Relaxed surfaces of HoFeB (P4/nmm)

Miller indices refer to the conventional cell with roughly a = 3.5 Å, c = 7.6 Å. A slab's termination, or an adsorbate's site, needn't be the most stable one. Unless it was free, the lattice is the bulk crystal's, which may come from another functional.

A (001) slab (4 B, 4 Fe and 4 Ho atoms, net moment 7.4 μB), relaxed in r2SCAN:
12
Lattice="3.4144 0 0 0 3.4144 0 0 0 28.098" pbc="T T F"
Ho 0.854 0.854 7.663
B 2.561 2.561 8.79
Fe 2.561 0.854 10.063
Fe 0.854 2.561 10.063
B 0.854 0.854 11.296
Ho 2.561 2.561 12.516
Ho 0.854 0.854 15.582
B 2.561 2.561 16.802
Fe 2.561 0.854 18.035
Fe 0.854 2.561 18.035
B 0.854 0.854 19.308
Ho 2.561 2.561 20.435

A (001) slab with CO2H added as an adsorbate (16 B, 1 C, 16 Fe, 1 H, 16 Ho and 2 O atoms, net moment 29 μB), relaxed in r2SCAN with the first 24 atoms held:
52
Lattice="6.8288 0 0 0 6.8288 0 0 0 28.098" pbc="T T F"
Ho 0.854 0.854 6.413
Ho 4.268 0.854 6.413
Ho 0.854 4.268 6.413
Ho 4.268 4.268 6.413
B 2.561 2.561 7.54
B 5.975 2.561 7.54
B 2.561 5.975 7.54
B 5.975 5.975 7.54
Fe 2.561 0.854 8.813
Fe 5.975 0.854 8.813
Fe 0.854 2.561 8.813
Fe 4.268 2.561 8.813
Fe 2.561 4.268 8.813
Fe 5.975 4.268 8.813
Fe 0.854 5.975 8.813
Fe 4.268 5.975 8.813
B 0.854 0.854 10.046
B 4.268 0.854 10.046
B 0.854 4.268 10.046
B 4.268 4.268 10.046
Ho 2.561 2.561 11.266
Ho 5.975 2.561 11.266
Ho 2.561 5.975 11.266
Ho 5.975 5.975 11.266
Ho 0.852 0.852 14.319
Ho 4.267 0.853 14.298
Ho 0.852 4.268 14.34
Ho 4.266 4.27 14.316
B 2.556 2.565 15.54
B 5.976 2.565 15.54
B 2.555 5.97 15.541
B 5.977 5.97 15.54
Fe 2.581 0.852 16.75
Fe 5.952 0.852 16.75
Fe 4.266 2.556 16.748
Fe 2.536 4.268 16.744
Fe 5.996 4.269 16.744
Fe 0.851 2.516 16.805
Fe 0.852 6.02 16.817
Fe 4.266 5.978 16.754
B 4.266 4.261 17.95
B 4.266 0.854 18.041
B 0.852 4.256 18.034
B 0.853 0.879 18.156
Ho 2.592 2.589 19.171
Ho 5.94 2.588 19.172
Ho 2.572 5.939 19.22
Ho 5.957 5.938 19.222
C 0.846 0.784 19.747
O 0.852 6.501 20.551
O 0.854 2.048 20.691
H 0.852 1.665 21.578

A (001) slab with CO2H added as an adsorbate (16 B, 1 C, 16 Fe, 1 H, 16 Ho and 2 O atoms, net moment 28.4 μB), relaxed in r2SCAN with the first 24 atoms held:
52
Lattice="6.8288 0 0 0 6.8288 0 0 0 28.098" pbc="T T F"
Ho 0.854 0.854 6.413
Ho 4.268 0.854 6.413
Ho 0.854 4.268 6.413
Ho 4.268 4.268 6.413
B 2.561 2.561 7.54
B 5.975 2.561 7.54
B 2.561 5.975 7.54
B 5.975 5.975 7.54
Fe 2.561 0.854 8.813
Fe 5.975 0.854 8.813
Fe 0.854 2.561 8.813
Fe 4.268 2.561 8.813
Fe 2.561 4.268 8.813
Fe 5.975 4.268 8.813
Fe 0.854 5.975 8.813
Fe 4.268 5.975 8.813
B 0.854 0.854 10.046
B 4.268 0.854 10.046
B 0.854 4.268 10.046
B 4.268 4.268 10.046
Ho 2.561 2.561 11.266
Ho 5.975 2.561 11.266
Ho 2.561 5.975 11.266
Ho 5.975 5.975 11.266
Ho 0.854 0.859 14.34
Ho 4.268 0.856 14.304
Ho 0.854 4.272 14.302
Ho 4.268 4.266 14.326
B 2.558 2.562 15.547
B 5.978 2.562 15.547
B 2.563 5.971 15.549
B 5.973 5.971 15.549
Fe 2.608 0.857 16.739
Fe 5.928 0.857 16.739
Fe 0.854 2.605 16.766
Fe 4.268 2.571 16.767
Fe 2.563 4.264 16.774
Fe 5.973 4.264 16.774
Fe 0.854 5.934 16.75
Fe 4.268 5.961 16.766
B 0.854 0.849 17.733
B 4.268 0.85 18.046
B 4.268 4.266 18.025
B 0.854 4.293 18.066
Ho 2.572 6.016 19.212
Ho 5.964 6.016 19.212
Ho 2.506 2.502 19.282
Ho 6.03 2.502 19.282
O 2.024 0.772 20.613
O 6.513 0.772 20.613
C 0.854 1.494 20.898
H 0.854 1.776 21.958

A (001) slab (16 B, 16 Fe and 16 Ho atoms, net moment 29.3 μB), relaxed in r2SCAN with the first 24 atoms held:
48
Lattice="6.8288 0 0 0 6.8288 0 0 0 28.098" pbc="T T F"
Ho 0.854 0.854 6.413
Ho 4.268 0.854 6.413
Ho 0.854 4.268 6.413
Ho 4.268 4.268 6.413
B 2.561 2.561 7.54
B 5.975 2.561 7.54
B 2.561 5.975 7.54
B 5.975 5.975 7.54
Fe 2.561 0.854 8.813
Fe 5.975 0.854 8.813
Fe 0.854 2.561 8.813
Fe 4.268 2.561 8.813
Fe 2.561 4.268 8.813
Fe 5.975 4.268 8.813
Fe 0.854 5.975 8.813
Fe 4.268 5.975 8.813
B 0.854 0.854 10.046
B 4.268 0.854 10.046
B 0.854 4.268 10.046
B 4.268 4.268 10.046
Ho 2.561 2.561 11.266
Ho 5.975 2.561 11.266
Ho 2.561 5.975 11.266
Ho 5.975 5.975 11.266
Ho 0.854 0.831 14.332
Ho 4.268 0.83 14.332
Ho 0.854 4.245 14.332
Ho 4.268 4.244 14.332
B 2.561 2.532 15.553
B 5.975 2.532 15.553
B 2.561 5.946 15.553
B 5.975 5.946 15.553
Fe 2.561 0.824 16.785
Fe 5.975 0.824 16.785
Fe 0.854 2.532 16.785
Fe 4.268 2.532 16.785
Fe 2.561 4.239 16.785
Fe 5.975 4.239 16.785
Fe 0.854 5.946 16.785
Fe 4.268 5.946 16.785
B 0.854 0.825 18.055
B 4.268 0.824 18.058
B 0.854 4.239 18.058
B 4.268 4.239 18.057
Ho 2.561 2.531 19.186
Ho 5.975 2.531 19.186
Ho 2.561 5.945 19.185
Ho 5.975 5.945 19.185

A (001) slab (2 B, 2 Fe and 2 Ho atoms, net moment 3.9 μB), relaxed in RPBE:
6
Lattice="3.4144 0 0 0 3.4144 0 0 0 20.2564" pbc="T T F"
Ho 0.854 0.854 7.69
B 2.561 2.561 8.859
Fe 2.561 0.854 10.128
Fe 0.854 2.561 10.128
B 0.854 0.854 11.397
Ho 2.561 2.561 12.567

A (001) slab with N added as an adsorbate (8 B, 8 Fe, 8 Ho and 1 N atoms, net moment 14.6 μB), relaxed in RPBE with the first 16 atoms held:
25
Lattice="6.8288 0 0 0 6.8288 0 0 0 20.2564" pbc="T T F"
Ho 0.854 0.854 6.44
Ho 4.268 0.854 6.44
Ho 0.854 4.268 6.44
Ho 4.268 4.268 6.44
B 2.561 2.561 7.609
B 5.975 2.561 7.609
B 2.561 5.975 7.609
B 5.975 5.975 7.609
Fe 2.561 0.854 8.878
Fe 5.975 0.854 8.878
Fe 0.854 2.561 8.878
Fe 4.268 2.561 8.878
Fe 2.561 4.268 8.878
Fe 5.975 4.268 8.878
Fe 0.854 5.975 8.878
Fe 4.268 5.975 8.878
B 4.268 4.268 10.12
B 0.854 0.854 10.178
B 4.268 0.854 10.159
B 0.854 4.268 10.159
Ho 2.534 2.534 11.344
Ho 6.002 2.534 11.344
Ho 2.534 6.002 11.344
Ho 6.002 6.002 11.344
N 0.854 0.854 11.716

A (001) slab with H added as an adsorbate (16 B, 16 Fe, 1 H and 16 Ho atoms, net moment 28.7 μB), relaxed in r2SCAN with the first 24 atoms held:
49
Lattice="6.8288 0 0 0 6.8288 0 0 0 28.098" pbc="T T F"
Ho 0.854 0.854 6.413
Ho 4.268 0.854 6.413
Ho 0.854 4.268 6.413
Ho 4.268 4.268 6.413
B 2.561 2.561 7.54
B 5.975 2.561 7.54
B 2.561 5.975 7.54
B 5.975 5.975 7.54
Fe 2.561 0.854 8.813
Fe 5.975 0.854 8.813
Fe 0.854 2.561 8.813
Fe 4.268 2.561 8.813
Fe 2.561 4.268 8.813
Fe 5.975 4.268 8.813
Fe 0.854 5.975 8.813
Fe 4.268 5.975 8.813
B 0.854 0.854 10.046
B 4.268 0.854 10.046
B 0.854 4.268 10.046
B 4.268 4.268 10.046
Ho 2.561 2.561 11.266
Ho 5.975 2.561 11.266
Ho 2.561 5.975 11.266
Ho 5.975 5.975 11.266
Ho 0.851 0.851 14.35
Ho 4.266 0.852 14.317
Ho 0.852 4.266 14.317
Ho 4.266 4.266 14.328
B 2.562 2.562 15.558
B 5.97 2.562 15.558
B 2.562 5.97 15.558
B 5.97 5.97 15.559
Fe 2.599 0.852 16.771
Fe 5.933 0.852 16.771
Fe 0.852 2.599 16.771
Fe 4.266 2.569 16.797
Fe 2.569 4.266 16.797
Fe 5.963 4.266 16.798
Fe 0.852 5.933 16.771
Fe 4.266 5.963 16.798
B 0.851 0.851 17.772
B 4.266 0.851 18.079
B 0.851 4.266 18.079
B 4.266 4.266 18.086
Ho 2.552 2.552 19.168
Ho 5.981 2.552 19.168
Ho 2.552 5.981 19.168
Ho 5.98 5.98 19.168
H 0.851 0.851 20.034

A (001) slab with N added as an adsorbate (16 B, 16 Fe, 16 Ho and 1 N atoms, net moment 28.9 μB), relaxed in r2SCAN with the first 24 atoms held:
49
Lattice="6.8288 0 0 0 6.8288 0 0 0 28.098" pbc="T T F"
Ho 0.854 0.854 6.413
Ho 4.268 0.854 6.413
Ho 0.854 4.268 6.413
Ho 4.268 4.268 6.413
B 2.561 2.561 7.54
B 5.975 2.561 7.54
B 2.561 5.975 7.54
B 5.975 5.975 7.54
Fe 2.561 0.854 8.813
Fe 5.975 0.854 8.813
Fe 0.854 2.561 8.813
Fe 4.268 2.561 8.813
Fe 2.561 4.268 8.813
Fe 5.975 4.268 8.813
Fe 0.854 5.975 8.813
Fe 4.268 5.975 8.813
B 0.854 0.854 10.046
B 4.268 0.854 10.046
B 0.854 4.268 10.046
B 4.268 4.268 10.046
Ho 2.561 2.561 11.266
Ho 5.975 2.561 11.266
Ho 2.561 5.975 11.266
Ho 5.975 5.975 11.266
Ho 0.854 0.854 14.312
Ho 4.268 0.854 14.317
Ho 0.854 4.268 14.317
Ho 4.268 4.268 14.312
B 2.556 2.565 15.541
B 5.98 2.565 15.541
B 2.556 5.971 15.541
B 5.98 5.971 15.541
Fe 2.554 0.854 16.755
Fe 5.982 0.854 16.755
Fe 0.854 2.558 16.771
Fe 4.268 2.567 16.755
Fe 2.564 4.268 16.771
Fe 5.972 4.268 16.771
Fe 0.854 5.978 16.771
Fe 4.268 5.969 16.755
B 4.268 0.854 18.043
B 0.854 4.268 18.014
B 0.854 0.854 18.052
B 4.268 4.268 18.052
Ho 2.594 2.527 19.197
Ho 5.942 2.527 19.197
Ho 2.594 6.009 19.197
Ho 5.942 6.009 19.197
N 4.268 0.854 19.555

A (001) slab with O added as an adsorbate (16 B, 16 Fe, 16 Ho and 1 O atoms, net moment 29 μB), relaxed in r2SCAN with the first 24 atoms held:
49
Lattice="6.8288 0 0 0 6.8288 0 0 0 28.098" pbc="T T F"
Ho 0.854 0.854 6.413
Ho 4.268 0.854 6.413
Ho 0.854 4.268 6.413
Ho 4.268 4.268 6.413
B 2.561 2.561 7.54
B 5.975 2.561 7.54
B 2.561 5.975 7.54
B 5.975 5.975 7.54
Fe 2.561 0.854 8.813
Fe 5.975 0.854 8.813
Fe 0.854 2.561 8.813
Fe 4.268 2.561 8.813
Fe 2.561 4.268 8.813
Fe 5.975 4.268 8.813
Fe 0.854 5.975 8.813
Fe 4.268 5.975 8.813
B 0.854 0.854 10.046
B 4.268 0.854 10.046
B 0.854 4.268 10.046
B 4.268 4.268 10.046
Ho 2.561 2.561 11.266
Ho 5.975 2.561 11.266
Ho 2.561 5.975 11.266
Ho 5.975 5.975 11.266
Ho 0.847 0.847 14.323
Ho 4.261 0.847 14.321
Ho 0.847 4.261 14.321
Ho 4.261 4.261 14.325
B 2.555 2.555 15.542
B 5.967 2.555 15.542
B 2.555 5.967 15.542
B 5.967 5.967 15.542
Fe 2.562 0.847 16.77
Fe 5.96 0.847 16.77
Fe 0.847 2.562 16.77
Fe 4.261 2.551 16.776
Fe 2.551 4.261 16.776
Fe 5.971 4.261 16.776
Fe 0.847 5.96 16.77
Fe 4.261 5.971 16.776
B 0.847 0.847 18.007
B 4.261 4.261 18.026
B 4.261 0.847 18.063
B 0.847 4.261 18.063
Ho 2.547 2.547 19.164
Ho 5.975 2.547 19.164
Ho 2.547 5.975 19.164
Ho 5.975 5.975 19.164
O 0.846 0.846 19.543

A (001) slab with CO added as an adsorbate (16 B, 1 C, 16 Fe, 16 Ho and 1 O atoms, net moment 28.8 μB), relaxed in r2SCAN with the first 24 atoms held:
50
Lattice="6.8288 0 0 0 6.8288 0 0 0 28.098" pbc="T T F"
Ho 0.854 0.854 6.413
Ho 4.268 0.854 6.413
Ho 0.854 4.268 6.413
Ho 4.268 4.268 6.413
B 2.561 2.561 7.54
B 5.975 2.561 7.54
B 2.561 5.975 7.54
B 5.975 5.975 7.54
Fe 2.561 0.854 8.813
Fe 5.975 0.854 8.813
Fe 0.854 2.561 8.813
Fe 4.268 2.561 8.813
Fe 2.561 4.268 8.813
Fe 5.975 4.268 8.813
Fe 0.854 5.975 8.813
Fe 4.268 5.975 8.813
B 0.854 0.854 10.046
B 4.268 0.854 10.046
B 0.854 4.268 10.046
B 4.268 4.268 10.046
Ho 2.561 2.561 11.266
Ho 5.975 2.561 11.266
Ho 2.561 5.975 11.266
Ho 5.975 5.975 11.266
Ho 0.856 0.854 14.332
Ho 4.27 0.854 14.33
Ho 0.85 4.268 14.325
Ho 4.266 4.268 14.312
B 5.974 2.559 15.549
B 5.974 5.977 15.549
B 2.55 2.564 15.554
B 2.55 5.972 15.554
Fe 4.266 2.578 16.748
Fe 4.266 5.958 16.748
Fe 2.585 0.854 16.788
Fe 5.957 0.854 16.786
Fe 0.846 2.547 16.761
Fe 2.557 4.268 16.766
Fe 5.965 4.268 16.766
Fe 0.846 5.989 16.761
B 0.856 0.854 18.042
B 0.842 4.268 17.981
B 4.283 0.854 18.093
B 4.256 4.268 18.052
Ho 2.548 2.554 19.203
Ho 2.548 5.982 19.203
Ho 5.954 2.528 19.268
Ho 5.954 6.008 19.268
C 4.17 0.854 19.714
O 5.364 0.854 20.531

A (001) slab with C added as an adsorbate (8 B, 1 C, 8 Fe and 8 Ho atoms, net moment 14.1 μB), relaxed in RPBE with the first 16 atoms held:
25
Lattice="6.8288 0 0 0 6.8288 0 0 0 20.2564" pbc="T T F"
Ho 0.854 0.854 6.44
Ho 4.268 0.854 6.44
Ho 0.854 4.268 6.44
Ho 4.268 4.268 6.44
B 2.561 2.561 7.609
B 5.975 2.561 7.609
B 2.561 5.975 7.609
B 5.975 5.975 7.609
Fe 2.561 0.854 8.878
Fe 5.975 0.854 8.878
Fe 0.854 2.561 8.878
Fe 4.268 2.561 8.878
Fe 2.561 4.268 8.878
Fe 5.975 4.268 8.878
Fe 0.854 5.975 8.878
Fe 4.268 5.975 8.878
B 4.268 4.268 10.118
B 0.854 0.854 10.208
B 4.268 0.854 10.157
B 0.854 4.268 10.157
Ho 2.534 2.534 11.385
Ho 6.002 2.533 11.385
Ho 2.533 6.002 11.385
Ho 6.003 6.003 11.385
C 0.854 0.854 11.799

A (001) slab with O added as an adsorbate (8 B, 8 Fe, 8 Ho and 1 O atoms, net moment 14.7 μB), relaxed in RPBE with the first 16 atoms held:
25
Lattice="6.8288 0 0 0 6.8288 0 0 0 20.2564" pbc="T T F"
Ho 0.854 0.854 6.44
Ho 4.268 0.854 6.44
Ho 0.854 4.268 6.44
Ho 4.268 4.268 6.44
B 2.561 2.561 7.609
B 5.975 2.561 7.609
B 2.561 5.975 7.609
B 5.975 5.975 7.609
Fe 2.561 0.854 8.878
Fe 5.975 0.854 8.878
Fe 0.854 2.561 8.878
Fe 4.268 2.561 8.878
Fe 2.561 4.268 8.878
Fe 5.975 4.268 8.878
Fe 0.854 5.975 8.878
Fe 4.268 5.975 8.878
B 0.854 0.854 10.122
B 4.268 4.268 10.123
B 4.268 0.854 10.157
B 0.854 4.268 10.157
Ho 2.561 2.561 11.302
Ho 5.975 2.561 11.302
Ho 2.561 5.975 11.302
Ho 5.975 5.975 11.302
O 0.853 0.853 11.697
